Relaxed point defects in MoSe2WS2 (P-6m2)

Each is one defect in a periodic cell, named by the atoms that it adds and removes. Nearby atoms may have rearranged, and its site needn't be the most stable one. Unless it was free, the lattice is the bulk crystal's, which may come from another functional.

Se in place of one Mo atom (Mo8S18Se19W9, charge +1, atomic moments summing to 0.9 μB), relaxed in r2SCAN+rVV10:
54
Lattice="9.697 0 0 4.8485 8.3978 0 0 0 12.8139" pbc="T T T"
Mo 3.32 1.85 0.001
Mo 6.381 1.873 0.001
Mo 4.822 4.669 0.002
Mo 8.095 4.723 0.006
Mo 12.89 7.433 0
Mo 9.709 7.478 0.001
Se 4.865 0.923 1.724
Se 3.198 3.733 1.671
Se 6.468 3.748 1.673
Se 9.68 3.806 1.669
Se 4.845 6.535 1.694
Se 11.311 6.55 1.716
Se 8.082 6.554 1.701
Se 1.757 0.903 1.756
Se 7.955 0.905 1.765
S 3.236 1.86 4.872
S 6.468 1.859 4.871
S 9.7 1.862 4.87
S 4.85 4.657 4.87
S 8.085 4.659 4.867
S 11.313 4.659 4.867
S 6.466 7.458 4.872
S 9.7 7.46 4.871
S 12.934 7.459 4.871
W 1.621 0.931 6.409
W 4.855 0.93 6.409
W 8.089 0.931 6.408
W 3.236 3.731 6.408
W 6.472 3.731 6.408
W 9.702 3.732 6.407
W 4.855 6.528 6.408
W 8.087 6.528 6.407
W 11.319 6.528 6.406
S 3.235 1.861 7.946
S 6.469 1.862 7.945
S 9.699 1.863 7.946
S 4.85 4.658 7.946
S 8.085 4.661 7.946
S 11.313 4.662 7.947
S 6.467 7.458 7.944
S 9.7 7.457 7.944
S 12.932 7.458 7.944
Se 1.765 0.897 11.046
Se 7.945 0.901 11.044
Se 4.863 0.923 11.091
Se 3.201 3.734 11.143
Se 6.47 3.748 11.147
Se 4.844 6.532 11.12
Se 8.084 6.547 11.115
Se 11.311 6.554 11.097
Se 9.683 3.801 11.155
Se 9.701 1.219 12.8
Mo 11.275 4.733 12.811
Mo 6.483 7.453 12.811

W in place of one S atom (Mo9S17Se18W10, charge +2), loosely relaxed in r2SCAN+rVV10:
54
Lattice="9.697 0 0 4.8485 8.3978 0 0 0 12.8139" pbc="T T T"
Mo 3.224 1.868 0.088
Mo 6.468 1.87 0.088
Mo 9.696 1.866 0.072
Mo 4.843 4.662 0.073
Mo 8.073 4.656 0.085
Mo 11.312 4.659 0.087
Mo 6.452 7.464 0.087
Mo 9.695 7.462 0.075
Mo 12.934 7.465 0.089
Se 1.598 0.948 1.789
Se 4.851 0.935 1.754
Se 8.108 0.951 1.791
Se 3.24 3.74 1.756
Se 6.457 3.741 1.758
Se 9.698 3.715 1.79
Se 4.851 6.522 1.759
Se 8.083 6.535 1.755
Se 11.314 6.535 1.756
W 9.667 1.837 4.509
S 3.25 1.876 4.794
S 6.456 1.883 4.801
S 8.058 4.648 4.789
S 4.849 4.66 4.796
S 11.337 4.665 4.792
S 6.441 7.448 4.789
S 12.951 7.442 4.799
S 9.699 7.46 4.803
W 1.58 0.95 6.291
W 4.854 0.931 6.349
W 8.13 0.956 6.31
W 3.258 3.742 6.34
W 6.445 3.745 6.349
W 9.699 3.691 6.286
W 4.854 6.501 6.349
W 8.085 6.531 6.335
W 11.319 6.531 6.346
S 3.226 1.877 7.866
S 6.469 1.88 7.875
S 9.704 1.867 7.897
S 11.323 4.646 7.865
S 4.849 4.66 7.898
S 8.073 4.652 7.866
S 6.455 7.455 7.869
S 9.693 7.454 7.883
S 12.946 7.452 7.875
Se 1.619 0.935 11.211
Se 4.853 0.942 11.212
Se 8.084 0.936 11.212
Se 3.228 3.731 11.205
Se 6.469 3.733 11.204
Se 9.7 3.737 11.212
Se 4.849 6.539 11.205
Se 8.076 6.532 11.211
Se 11.322 6.533 11.21

W in place of one S atom (Mo9S17Se18W10, charge -2), loosely relaxed in r2SCAN+rVV10:
54
Lattice="9.697 0 0 4.8485 8.3978 0 0 0 12.8139" pbc="T T T"
Mo 4.837 4.66 0.035
Mo 9.685 7.454 0.045
Mo 3.21 1.863 0.052
Mo 6.448 1.869 0.05
Mo 9.695 1.891 0.052
Mo 8.09 4.61 0.057
Mo 11.278 4.629 0.057
Mo 12.924 7.441 0.053
Mo 6.424 7.462 0.057
Se 4.839 0.928 1.721
Se 3.234 3.728 1.734
Se 6.441 3.727 1.733
Se 4.834 6.508 1.734
Se 8.072 6.517 1.714
Se 11.297 6.52 1.724
Se 1.576 0.944 1.781
Se 8.094 0.939 1.764
Se 9.686 3.67 1.829
W 9.659 1.73 4.378
S 3.229 1.918 4.793
S 6.504 1.934 4.802
S 4.865 4.683 4.798
S 8.077 4.65 4.802
S 11.345 4.657 4.793
S 6.446 7.474 4.808
S 9.715 7.486 4.807
S 12.991 7.483 4.817
W 9.714 3.645 6.237
W 1.579 0.985 6.281
W 8.153 1.01 6.296
W 3.28 3.771 6.343
W 8.106 6.544 6.345
W 4.868 0.967 6.351
W 6.447 3.779 6.352
W 4.873 6.497 6.351
W 11.333 6.548 6.351
S 11.299 4.663 7.838
S 3.238 1.877 7.859
S 6.473 1.89 7.879
S 9.718 1.888 7.868
S 4.854 4.671 7.936
S 8.126 4.667 7.85
S 6.477 7.485 7.859
S 9.712 7.481 7.874
S 12.947 7.474 7.861
Se 1.6 0.933 11.179
Se 4.836 0.932 11.175
Se 8.08 0.93 11.186
Se 3.211 3.724 11.17
Se 6.467 3.726 11.166
Se 9.691 3.721 11.152
Se 4.838 6.529 11.169
Se 8.061 6.511 11.194
Se 11.304 6.516 11.181

W in place of one S atom (Mo9S17Se18W10, charge -4), relaxed in r2SCAN+rVV10:
54
Lattice="9.697 0 0 4.8485 8.3978 0 0 0 12.8139" pbc="T T T"
Mo 3.2 1.921 0.116
Mo 6.474 1.917 0.105
Mo 8.038 4.62 0.117
Mo 11.343 4.612 0.119
Mo 4.845 4.663 0.106
Mo 6.409 7.448 0.118
Mo 12.972 7.446 0.108
Mo 9.686 7.456 0.12
Mo 9.686 1.858 0.343
Se 4.846 0.948 1.759
Se 3.246 3.741 1.821
Se 6.456 3.734 1.819
Se 4.845 6.526 1.819
Se 8.076 6.528 1.773
Se 11.319 6.526 1.765
Se 1.675 0.919 2.084
Se 8.015 0.903 2.112
Se 9.71 3.792 2.065
W 9.695 1.871 3.641
S 3.261 1.891 4.722
S 6.445 1.891 4.718
S 4.855 4.665 4.734
S 8.047 4.672 4.73
S 11.353 4.667 4.724
S 6.456 7.431 4.729
S 12.944 7.43 4.718
S 9.712 7.473 4.758
W 1.581 0.963 6.138
W 8.138 0.964 6.129
W 9.703 3.691 6.141
W 4.86 0.943 6.303
W 3.254 3.741 6.276
W 6.453 3.743 6.277
W 4.854 6.511 6.273
W 8.094 6.539 6.289
W 11.327 6.532 6.298
S 9.7 1.867 7.66
S 3.189 1.852 7.777
S 6.52 1.857 7.777
S 8.115 4.634 7.771
S 11.282 4.63 7.776
S 4.85 4.662 7.84
S 6.454 7.507 7.768
S 9.705 7.465 7.832
S 12.951 7.508 7.773
Se 3.234 3.736 11.218
Se 6.459 3.735 11.22
Se 4.847 6.53 11.226
Se 4.839 0.943 11.251
Se 1.541 0.965 11.345
Se 8.149 0.972 11.34
Se 9.689 3.652 11.342
Se 8.07 6.526 11.257
Se 11.314 6.521 11.254

W in place of one S atom (Mo9S17Se18W10, charge +1, atomic moments summing to 0.9 μB), loosely relaxed in r2SCAN+rVV10:
54
Lattice="9.697 0 0 4.8485 8.3978 0 0 0 12.8139" pbc="T T T"
Mo 3.229 1.867 0.079
Mo 6.468 1.869 0.082
Mo 9.696 1.866 0.06
Mo 4.844 4.661 0.07
Mo 8.075 4.659 0.076
Mo 11.313 4.661 0.078
Mo 6.456 7.462 0.077
Mo 9.696 7.462 0.069
Mo 12.934 7.465 0.083
Se 1.604 0.944 1.77
Se 4.852 0.935 1.751
Se 8.108 0.949 1.78
Se 3.239 3.737 1.754
Se 6.462 3.74 1.755
Se 9.699 3.719 1.771
Se 4.852 6.526 1.755
Se 8.084 6.535 1.752
Se 11.315 6.535 1.752
W 9.717 1.858 4.462
S 3.229 1.873 4.804
S 6.466 1.886 4.807
S 8.065 4.631 4.8
S 11.322 4.649 4.803
S 4.845 4.66 4.806
S 12.953 7.45 4.807
S 6.431 7.463 4.801
S 9.695 7.459 4.807
W 1.579 0.941 6.335
W 8.143 0.966 6.314
W 3.249 3.738 6.346
W 9.687 3.691 6.328
W 8.082 6.53 6.339
W 11.318 6.529 6.349
W 4.851 0.933 6.352
W 6.448 3.739 6.351
W 4.849 6.507 6.353
S 3.23 1.874 7.878
S 6.461 1.869 7.874
S 9.692 1.862 7.91
S 4.845 4.658 7.905
S 8.068 4.659 7.881
S 11.322 4.652 7.873
S 6.456 7.446 7.884
S 9.692 7.455 7.881
S 12.935 7.453 7.873
Se 1.623 0.934 11.201
Se 4.855 0.942 11.205
Se 8.082 0.935 11.204
Se 3.231 3.733 11.199
Se 6.468 3.733 11.2
Se 9.7 3.74 11.2
Se 4.849 6.537 11.2
Se 8.08 6.533 11.203
Se 11.322 6.535 11.204

W in place of one S atom (Mo9S17Se18W10, charge -1, atomic moments summing to 0.9 μB), loosely relaxed in r2SCAN+rVV10:
54
Lattice="9.697 0 0 4.8485 8.3978 0 0 0 12.8139" pbc="T T T"
Mo 9.701 1.87 0.035
Mo 3.225 1.873 0.064
Mo 6.47 1.868 0.066
Mo 4.842 4.661 0.059
Mo 8.08 4.661 0.061
Mo 11.312 4.659 0.064
Mo 6.459 7.465 0.062
Mo 9.694 7.461 0.056
Mo 12.932 7.466 0.068
Se 4.851 0.937 1.738
Se 3.233 3.735 1.749
Se 6.467 3.739 1.743
Se 4.853 6.529 1.744
Se 8.085 6.535 1.743
Se 11.315 6.535 1.742
Se 1.595 0.948 1.766
Se 8.12 0.957 1.763
Se 9.7 3.71 1.769
W 9.578 1.76 4.31
S 3.223 1.876 4.786
S 6.486 1.887 4.801
S 8.085 4.642 4.787
S 4.855 4.67 4.79
S 11.319 4.652 4.782
S 6.448 7.481 4.793
S 9.703 7.467 4.795
S 12.968 7.481 4.8
W 1.587 0.95 6.299
W 4.852 0.938 6.34
W 8.113 0.954 6.325
W 3.25 3.742 6.324
W 6.457 3.75 6.335
W 9.699 3.688 6.28
W 4.862 6.516 6.339
W 8.092 6.536 6.327
W 11.322 6.536 6.335
S 11.307 4.65 7.849
S 3.224 1.872 7.859
S 6.453 1.882 7.879
S 9.703 1.868 7.851
S 4.846 4.662 7.888
S 8.097 4.657 7.852
S 12.938 7.447 7.878
S 6.471 7.471 7.861
S 9.698 7.461 7.869
Se 1.627 0.934 11.182
Se 4.852 0.943 11.19
Se 8.081 0.934 11.185
Se 3.229 3.736 11.184
Se 6.469 3.735 11.187
Se 9.701 3.745 11.179
Se 4.851 6.537 11.188
Se 8.08 6.534 11.187
Se 11.322 6.534 11.19

W in place of one S atom (Mo9S17Se18W10, charge -3, atomic moments summing to 1 μB), loosely relaxed in r2SCAN+rVV10:
54
Lattice="9.697 0 0 4.8485 8.3978 0 0 0 12.8139" pbc="T T T"
Mo 9.683 1.864 0.049
Mo 4.829 4.647 0.043
Mo 3.199 1.861 0.062
Mo 6.434 1.857 0.052
Mo 8.08 4.61 0.054
Mo 11.287 4.62 0.063
Mo 9.665 7.442 0.052
Mo 12.908 7.439 0.051
Mo 6.42 7.474 0.056
Se 4.825 0.911 1.736
Se 3.226 3.721 1.75
Se 6.445 3.717 1.741
Se 4.827 6.513 1.739
Se 8.051 6.508 1.728
Se 11.288 6.514 1.732
Se 8.073 0.931 1.777
Se 1.564 0.958 1.814
Se 9.693 3.659 1.819
W 9.729 1.886 4.244
S 3.245 1.896 4.795
S 6.495 1.895 4.793
S 4.872 4.685 4.796
S 8.101 4.655 4.804
S 11.343 4.664 4.798
S 6.464 7.493 4.801
S 9.718 7.48 4.812
S 12.966 7.488 4.796
W 1.615 0.971 6.298
W 8.142 0.978 6.293
W 9.727 3.719 6.298
W 3.274 3.757 6.339
W 6.474 3.754 6.339
W 4.871 6.537 6.338
W 8.106 6.55 6.342
W 11.342 6.551 6.35
W 4.876 0.957 6.352
S 9.721 1.883 7.836
S 3.246 1.885 7.869
S 6.497 1.885 7.87
S 4.872 4.682 7.894
S 8.105 4.669 7.864
S 11.337 4.671 7.867
S 6.477 7.488 7.861
S 9.716 7.478 7.882
S 12.959 7.491 7.866
Se 1.594 0.932 11.165
Se 4.82 0.918 11.18
Se 8.061 0.92 11.175
Se 3.209 3.715 11.175
Se 6.458 3.719 11.171
Se 9.687 3.707 11.155
Se 4.834 6.524 11.177
Se 8.04 6.503 11.195
Se 11.29 6.507 11.188

W in place of one Se atom (Mo9S18Se17W10, charge +2), relaxed in r2SCAN+rVV10:
54
Lattice="9.697 0 0 4.8485 8.3978 0 0 0 12.8139" pbc="T T T"
Mo 6.427 1.854 0.052
Mo 4.792 4.618 0.098
Mo 11.26 4.648 0.074
Mo 7.994 4.654 0.089
Mo 9.635 7.433 0.073
Mo 12.87 7.417 0.072
Mo 6.379 7.624 0.134
Se 4.768 0.91 1.721
Se 8.12 0.898 1.726
W 1.439 1.559 1.81
Se 3.117 3.658 1.831
Se 6.413 3.699 1.779
Se 9.665 3.712 1.804
Se 4.805 6.547 1.78
Se 11.257 6.518 1.762
Se 7.992 6.592 1.778
S 6.517 1.847 4.837
S 9.794 1.834 4.834
S 4.899 4.647 4.843
S 8.134 4.649 4.84
S 11.371 4.651 4.844
S 9.75 7.448 4.842
S 12.984 7.444 4.839
S 6.517 7.459 4.847
S 3.272 1.838 4.854
W 1.68 0.911 6.407
W 4.91 0.916 6.379
W 8.142 0.917 6.366
W 3.289 3.718 6.382
W 6.522 3.716 6.375
W 9.76 3.718 6.372
W 4.905 6.518 6.378
W 8.139 6.518 6.378
W 11.372 6.521 6.377
S 6.527 1.846 7.912
S 3.298 1.852 7.929
S 9.744 1.852 7.915
S 4.904 4.647 7.918
S 8.136 4.645 7.912
S 11.364 4.65 7.918
S 6.519 7.434 7.928
S 9.752 7.445 7.919
S 12.984 7.452 7.915
Se 1.555 0.944 11.07
Se 7.97 0.858 11.128
Se 9.628 3.82 11.147
Se 4.832 0.882 11.158
Se 6.405 3.727 11.209
Se 3.188 3.756 11.173
Se 11.255 6.508 11.202
Se 4.833 6.53 11.252
Se 7.958 6.56 11.255
Mo 9.618 1.887 12.722
Mo 3.154 1.845 12.792

W in place of one Se atom (Mo9S18Se17W10, charge -2), relaxed in r2SCAN+rVV10:
54
Lattice="9.697 0 0 4.8485 8.3978 0 0 0 12.8139" pbc="T T T"
Mo 6.459 1.845 0.046
Mo 4.838 4.646 0.048
Mo 11.289 4.665 0.035
Mo 9.697 7.43 0.039
Mo 3.123 1.781 0.077
Mo 12.932 7.45 0.111
W 0.988 0.551 1.435
Se 4.772 0.9 1.738
Se 3.177 3.661 1.731
Se 6.48 3.726 1.697
Se 9.702 3.765 1.734
Se 8.113 6.498 1.726
Se 11.308 6.517 1.745
Se 8.095 0.934 1.832
Se 4.872 6.519 1.822
S 6.491 1.895 4.847
S 9.744 1.875 4.834
S 4.879 4.694 4.841
S 11.347 4.698 4.84
S 6.483 7.514 4.827
S 9.73 7.493 4.843
S 12.962 7.495 4.839
S 3.257 1.893 4.853
S 8.115 4.691 4.863
W 1.636 0.951 6.4
W 4.883 0.954 6.387
W 8.12 0.967 6.382
W 9.755 3.749 6.392
W 3.263 3.78 6.388
W 6.485 3.762 6.387
W 4.886 6.56 6.383
W 8.101 6.586 6.389
W 11.346 6.558 6.385
S 3.266 1.899 7.931
S 6.495 1.894 7.928
S 9.723 1.887 7.94
S 4.879 4.694 7.934
S 8.113 4.695 7.913
S 11.35 4.703 7.931
S 6.485 7.489 7.944
S 9.729 7.491 7.929
S 12.962 7.493 7.923
Se 9.734 3.831 11.015
Se 8.202 6.491 11.022
Se 1.552 0.88 11.158
Se 4.814 0.936 11.203
Se 8.05 0.903 11.161
Se 3.226 3.678 11.204
Se 6.433 3.7 11.168
Se 4.806 6.491 11.154
Se 11.358 6.552 11.193
Mo 6.575 7.257 12.743
Mo 9.6 2.054 12.753
Mo 8.119 4.665 12.8

W in place of one Se atom (Mo9S18Se17W10, charge +1, atomic moments summing to 0.9 μB), loosely relaxed in r2SCAN+rVV10:
54
Lattice="9.697 0 0 4.8485 8.3978 0 0 0 12.8139" pbc="T T T"
Mo 11.26 4.677 0.05
Mo 6.425 1.857 0.061
Mo 4.794 4.63 0.093
Mo 8.004 4.662 0.08
Mo 9.628 7.445 0.067
Mo 12.877 7.427 0.064
Mo 6.383 7.6 0.103
Se 4.742 0.92 1.719
Se 8.134 0.904 1.719
Se 11.257 6.533 1.748
Se 3.101 3.676 1.802
Se 6.418 3.705 1.77
Se 9.69 3.712 1.783
Se 4.815 6.555 1.766
Se 7.982 6.592 1.763
W 1.41 1.498 1.903
S 6.517 1.841 4.838
S 9.797 1.827 4.832
S 4.9 4.642 4.846
S 8.134 4.643 4.843
S 11.37 4.647 4.846
S 9.748 7.441 4.845
S 12.985 7.437 4.84
S 3.272 1.832 4.855
S 6.521 7.446 4.854
W 1.681 0.902 6.409
W 4.909 0.91 6.381
W 8.143 0.91 6.366
W 3.288 3.712 6.385
W 6.523 3.709 6.378
W 9.76 3.712 6.374
W 4.906 6.51 6.384
W 8.139 6.51 6.386
W 11.372 6.515 6.381
S 3.297 1.845 7.931
S 6.527 1.838 7.914
S 9.745 1.845 7.916
S 4.904 4.639 7.923
S 8.137 4.636 7.918
S 11.364 4.644 7.92
S 6.519 7.427 7.935
S 9.753 7.441 7.924
S 12.984 7.447 7.918
Se 7.981 0.881 11.142
Se 1.559 0.951 11.076
Se 9.628 3.821 11.139
Se 4.817 0.908 11.176
Se 6.409 3.725 11.214
Se 3.191 3.766 11.173
Se 4.827 6.528 11.234
Se 11.253 6.539 11.187
Se 7.968 6.559 11.237
Mo 9.654 1.901 12.731
Mo 3.113 1.866 12.806

Mo in place of one S atom (Mo10S17Se18W9, charge +2), loosely relaxed in r2SCAN+rVV10:
54
Lattice="9.697 0 0 4.8485 8.3978 0 0 0 12.8139" pbc="T T T"
Mo 3.227 1.87 0.091
Mo 6.467 1.87 0.091
Mo 9.698 1.864 0.078
Mo 4.845 4.661 0.078
Mo 8.074 4.655 0.091
Mo 11.314 4.657 0.091
Mo 6.454 7.462 0.092
Mo 9.696 7.461 0.083
Mo 12.936 7.462 0.093
Se 1.606 0.944 1.789
Se 4.852 0.937 1.758
Se 8.102 0.946 1.79
Se 3.243 3.74 1.762
Se 6.458 3.741 1.764
Se 9.7 3.721 1.793
Se 4.853 6.521 1.765
Se 8.083 6.533 1.762
Se 11.317 6.533 1.762
Mo 9.64 1.817 4.424
S 3.237 1.877 4.79
S 6.474 1.888 4.801
S 8.066 4.633 4.785
S 4.846 4.661 4.8
S 11.329 4.656 4.788
S 6.429 7.464 4.786
S 9.699 7.462 4.792
S 12.964 7.46 4.8
W 4.854 0.928 6.337
W 1.571 0.958 6.293
W 8.135 0.961 6.323
W 3.251 3.74 6.337
W 6.448 3.746 6.347
W 9.7 3.682 6.29
W 4.855 6.505 6.349
W 8.085 6.532 6.322
W 11.315 6.536 6.334
S 3.224 1.869 7.857
S 6.465 1.874 7.87
S 9.703 1.869 7.892
S 4.846 4.659 7.894
S 8.083 4.657 7.856
S 11.313 4.651 7.856
S 6.463 7.462 7.859
S 9.693 7.457 7.87
S 12.938 7.455 7.869
Se 1.621 0.933 11.216
Se 4.854 0.939 11.217
Se 8.086 0.934 11.217
Se 3.23 3.731 11.208
Se 6.472 3.732 11.208
Se 9.701 3.735 11.218
Se 4.851 6.538 11.209
Se 8.078 6.53 11.218
Se 11.323 6.532 11.216

Mo in place of one S atom (Mo10S17Se18W9, charge -2), loosely relaxed in r2SCAN+rVV10:
54
Lattice="9.697 0 0 4.8485 8.3978 0 0 0 12.8139" pbc="T T T"
Mo 3.22 1.885 0.079
Mo 6.464 1.886 0.076
Mo 9.707 1.9 0.06
Mo 8.101 4.627 0.083
Mo 11.296 4.639 0.083
Mo 4.848 4.668 0.068
Mo 6.447 7.467 0.084
Mo 9.699 7.462 0.076
Mo 12.937 7.455 0.086
Se 4.85 0.944 1.748
Se 1.582 0.953 1.801
Se 8.115 0.951 1.786
Se 3.241 3.738 1.773
Se 6.458 3.739 1.767
Se 4.851 6.521 1.764
Se 8.089 6.526 1.751
Se 11.312 6.527 1.757
Se 9.699 3.671 1.857
Mo 9.593 1.659 4.293
S 3.208 1.896 4.799
S 6.498 1.916 4.811
S 8.071 4.631 4.804
S 11.323 4.634 4.795
S 4.851 4.673 4.803
S 6.426 7.487 4.813
S 9.703 7.471 4.802
S 12.997 7.496 4.821
W 1.568 0.968 6.31
W 8.139 0.997 6.326
W 9.698 3.635 6.265
W 3.26 3.751 6.347
W 8.094 6.533 6.344
W 11.32 6.537 6.345
W 4.852 0.946 6.352
W 6.435 3.762 6.36
W 4.866 6.492 6.364
S 11.286 4.652 7.844
S 3.224 1.864 7.867
S 6.457 1.877 7.891
S 9.705 1.874 7.885
S 4.839 4.658 7.94
S 8.114 4.652 7.857
S 6.475 7.471 7.874
S 9.703 7.464 7.878
S 12.932 7.461 7.879
Se 1.622 0.939 11.201
Se 4.848 0.944 11.206
Se 8.086 0.938 11.207
Se 3.227 3.74 11.194
Se 6.476 3.74 11.194
Se 9.704 3.738 11.174
Se 4.852 6.537 11.202
Se 8.081 6.524 11.219
Se 11.32 6.529 11.211

Mo in place of one S atom (Mo10S17Se18W9, charge -4), relaxed in r2SCAN+rVV10:
54
Lattice="9.697 0 0 4.8485 8.3978 0 0 0 12.8139" pbc="T T T"
Mo 3.202 1.913 0.111
Mo 6.469 1.909 0.103
Mo 8.043 4.622 0.113
Mo 11.338 4.617 0.113
Mo 4.844 4.662 0.103
Mo 12.964 7.445 0.108
Mo 6.413 7.45 0.115
Mo 9.686 7.458 0.113
Mo 9.688 1.86 0.33
Se 4.845 0.945 1.76
Se 3.243 3.738 1.814
Se 6.456 3.733 1.813
Se 4.845 6.526 1.813
Se 8.078 6.529 1.772
Se 11.315 6.526 1.765
Se 9.71 3.803 2.027
Se 1.685 0.915 2.05
Se 8.003 0.896 2.076
Mo 9.697 1.875 3.599
S 3.25 1.89 4.728
S 6.458 1.89 4.725
S 4.856 4.666 4.742
S 8.055 4.662 4.737
S 11.347 4.657 4.73
S 6.451 7.442 4.735
S 12.95 7.441 4.724
S 9.714 7.474 4.762
W 1.584 0.961 6.164
W 8.134 0.961 6.158
W 9.705 3.694 6.167
W 4.861 0.944 6.307
W 3.252 3.74 6.282
W 6.457 3.741 6.284
W 4.855 6.515 6.28
W 8.093 6.539 6.292
W 11.328 6.532 6.301
S 9.701 1.867 7.684
S 3.195 1.853 7.788
S 6.515 1.858 7.79
S 8.113 4.639 7.782
S 11.286 4.635 7.787
S 4.85 4.663 7.844
S 6.457 7.503 7.78
S 9.706 7.466 7.833
S 12.949 7.503 7.785
Se 4.839 0.944 11.243
Se 3.235 3.735 11.215
Se 6.458 3.734 11.219
Se 4.845 6.529 11.225
Se 11.314 6.522 11.248
Se 1.542 0.964 11.336
Se 8.146 0.97 11.335
Se 9.689 3.654 11.331
Se 8.07 6.526 11.253

Mo in place of one S atom (Mo10S17Se18W9, charge +1, atomic moments summing to 0.9 μB), loosely relaxed in r2SCAN+rVV10:
54
Lattice="9.697 0 0 4.8485 8.3978 0 0 0 12.8139" pbc="T T T"
Mo 3.237 1.869 0.104
Mo 6.47 1.877 0.094
Mo 9.719 1.872 0.066
Mo 4.854 4.661 0.096
Mo 8.086 4.653 0.099
Mo 11.323 4.658 0.104
Mo 6.463 7.463 0.098
Mo 9.71 7.464 0.095
Mo 12.949 7.453 0.096
Se 1.606 0.94 1.794
Se 4.864 0.938 1.775
Se 8.123 0.952 1.759
Se 3.249 3.737 1.784
Se 6.472 3.739 1.781
Se 9.703 3.711 1.798
Se 4.864 6.524 1.782
Se 8.094 6.533 1.773
Se 11.33 6.534 1.777
Mo 9.143 1.54 4.222
S 3.211 1.866 4.781
S 6.6 1.926 4.805
S 8.084 4.643 4.772
S 11.3 4.649 4.78
S 4.86 4.674 4.801
S 6.442 7.484 4.774
S 9.717 7.477 4.764
S 13.046 7.554 4.805
W 4.881 0.93 6.312
W 1.528 0.953 6.286
W 3.236 3.738 6.305
W 9.668 3.654 6.284
W 8.106 6.55 6.304
W 11.323 6.563 6.312
W 6.48 3.772 6.352
W 4.887 6.529 6.353
W 8.1 0.946 6.481
S 3.213 1.85 7.817
S 8.116 4.681 7.848
S 11.285 4.657 7.817
S 6.494 7.491 7.849
S 9.711 7.475 7.85
S 6.415 1.909 7.923
S 9.719 1.883 7.918
S 4.832 4.657 7.882
S 12.939 7.402 7.923
Se 1.641 0.932 11.215
Se 4.86 0.939 11.225
Se 8.092 0.933 11.22
Se 3.241 3.733 11.223
Se 6.478 3.738 11.217
Se 9.714 3.746 11.216
Se 4.863 6.531 11.216
Se 8.093 6.532 11.228
Se 11.33 6.53 11.225

Mo in place of one S atom (Mo10S17Se18W9, charge -1, atomic moments summing to 2.6 μB), loosely relaxed in r2SCAN+rVV10:
54
Lattice="9.697 0 0 4.8485 8.3978 0 0 0 12.8139" pbc="T T T"
Mo 9.696 1.877 0.022
Mo 4.844 4.67 0.05
Mo 8.078 4.669 0.049
Mo 11.311 4.671 0.049
Mo 9.694 7.471 0.048
Mo 3.228 1.876 0.051
Mo 6.465 1.875 0.052
Mo 6.457 7.472 0.052
Mo 12.931 7.472 0.052
Se 4.851 0.944 1.732
Se 1.6 0.956 1.739
Se 8.106 0.957 1.74
Se 3.234 3.743 1.736
Se 6.465 3.744 1.735
Se 9.7 3.729 1.738
Se 4.85 6.538 1.735
Se 8.082 6.542 1.733
Se 11.315 6.543 1.733
Mo 9.673 1.781 4.284
S 3.21 1.862 4.84
S 6.488 1.861 4.842
S 8.092 4.616 4.832
S 11.309 4.627 4.832
S 4.853 4.659 4.837
S 6.435 7.489 4.839
S 9.696 7.453 4.837
S 12.952 7.477 4.84
W 1.607 0.929 6.38
W 4.852 0.924 6.381
W 8.099 0.931 6.382
W 3.246 3.73 6.372
W 6.464 3.727 6.374
W 9.699 3.701 6.361
W 4.852 6.519 6.379
W 8.083 6.521 6.369
W 11.317 6.522 6.376
S 3.24 1.868 7.918
S 6.456 1.866 7.924
S 9.698 1.855 7.894
S 11.318 4.648 7.906
S 4.851 4.655 7.919
S 8.081 4.65 7.903
S 6.465 7.443 7.915
S 9.692 7.446 7.908
S 12.931 7.439 7.922
Se 1.625 0.941 11.17
Se 4.852 0.947 11.178
Se 8.078 0.942 11.17
Se 3.232 3.744 11.175
Se 6.466 3.743 11.176
Se 9.7 3.753 11.165
Se 4.85 6.542 11.177
Se 8.079 6.543 11.178
Se 11.318 6.544 11.177

Mo in place of one S atom (Mo10S17Se18W9, charge -3, atomic moments summing to 1 μB), loosely relaxed in r2SCAN+rVV10:
54
Lattice="9.697 0 0 4.8485 8.3978 0 0 0 12.8139" pbc="T T T"
Mo 3.206 1.867 0.03
Mo 6.437 1.863 0.025
Mo 9.686 1.881 0.013
Mo 8.087 4.61 0.027
Mo 11.298 4.621 0.032
Mo 4.833 4.653 0.019
Mo 9.667 7.448 0.025
Mo 12.916 7.433 0.024
Mo 6.426 7.469 0.026
Se 4.829 0.919 1.707
Se 8.08 0.933 1.729
Se 3.23 3.72 1.727
Se 6.449 3.72 1.716
Se 4.836 6.516 1.714
Se 8.058 6.508 1.699
Se 11.292 6.514 1.703
Se 1.569 0.956 1.764
Se 9.697 3.67 1.776
Mo 9.71 1.884 4.236
S 3.226 1.89 4.825
S 6.501 1.89 4.824
S 8.106 4.642 4.835
S 11.328 4.648 4.828
S 4.867 4.682 4.828
S 6.458 7.501 4.831
S 9.714 7.477 4.838
S 12.964 7.495 4.826
W 1.617 0.963 6.349
W 8.126 0.969 6.346
W 4.869 0.956 6.375
W 3.263 3.75 6.366
W 6.475 3.748 6.367
W 9.72 3.727 6.352
W 4.866 6.542 6.366
W 8.1 6.547 6.367
W 11.339 6.545 6.373
S 3.247 1.885 7.903
S 6.486 1.884 7.905
S 9.715 1.88 7.872
S 4.867 4.679 7.914
S 8.093 4.672 7.898
S 11.339 4.672 7.902
S 6.474 7.479 7.894
S 9.713 7.476 7.902
S 12.953 7.482 7.9
Se 1.598 0.934 11.136
Se 8.063 0.919 11.148
Se 3.22 3.717 11.142
Se 6.46 3.724 11.143
Se 9.695 3.717 11.118
Se 4.84 6.524 11.147
Se 4.827 0.923 11.152
Se 8.05 6.505 11.167
Se 11.295 6.511 11.16
